Relaxed surfaces of ZrSnO4 (P2/c)

Miller indices refer to the conventional cell with roughly a = 4.8 Å, b = 5.8 Å, c = 5.3 Å, beta = 90.2°. A slab's termination, or an adsorbate's site, needn't be the most stable one. Unless it was free, the lattice is the bulk crystal's, which may come from another functional.

A (111) slab (32 O, 8 Sn and 8 Zr atoms), relaxed in r2SCAN:
48
Lattice="7.0536 0 0 3.2612 6.7823 0 0 0 26.6532" pbc="T T F"
O 7.987 6.319 7.762
O 0.683 0.097 7.885
O 5.607 4.293 7.946
O 2.431 3.755 8.461
Sn 5.938 0.856 8.614
Zr 7.433 4.596 8.627
O 7.294 2.378 8.82
Sn 4.028 5.044 8.881
Zr 2.135 1.548 8.988
O 4.272 1.757 9.406
O 5.607 6.407 9.744
O 9.662 6.22 10.03
O 7.367 4.531 10.67
O 4.47 4.259 10.81
O 2.13 2.159 10.958
Zr 4.208 2.344 11.492
O 6.202 1.787 11.614
Sn 5.846 5.676 11.616
O 4.101 0.22 11.958
Zr 9.333 6.373 12.03
Sn 7.707 3.069 12.058
O 4.301 6.552 12.563
O 9.181 4.449 12.749
O 6.323 4.29 13.078
O 3.992 2.492 13.575
O 1.133 2.334 13.904
O 6.014 0.23 14.09
Zr 0.982 0.41 14.624
Sn 2.608 3.713 14.595
O 6.214 6.562 14.696
Sn 4.468 1.107 15.037
O 4.113 4.995 15.039
Zr 6.107 4.438 15.162
O 8.185 4.624 15.695
O 5.845 2.523 15.844
O 2.948 2.251 15.983
O 0.653 0.562 16.624
O 4.707 0.375 16.909
O 6.043 5.025 17.247
Zr 8.18 5.235 17.666
Sn 6.287 1.738 17.772
O 3.021 4.404 17.833
Zr 2.882 2.187 18.027
Sn 4.377 5.926 18.039
O 7.884 3.028 18.192
O 4.708 2.489 18.707
O 9.632 6.686 18.768
O 2.328 0.463 18.891
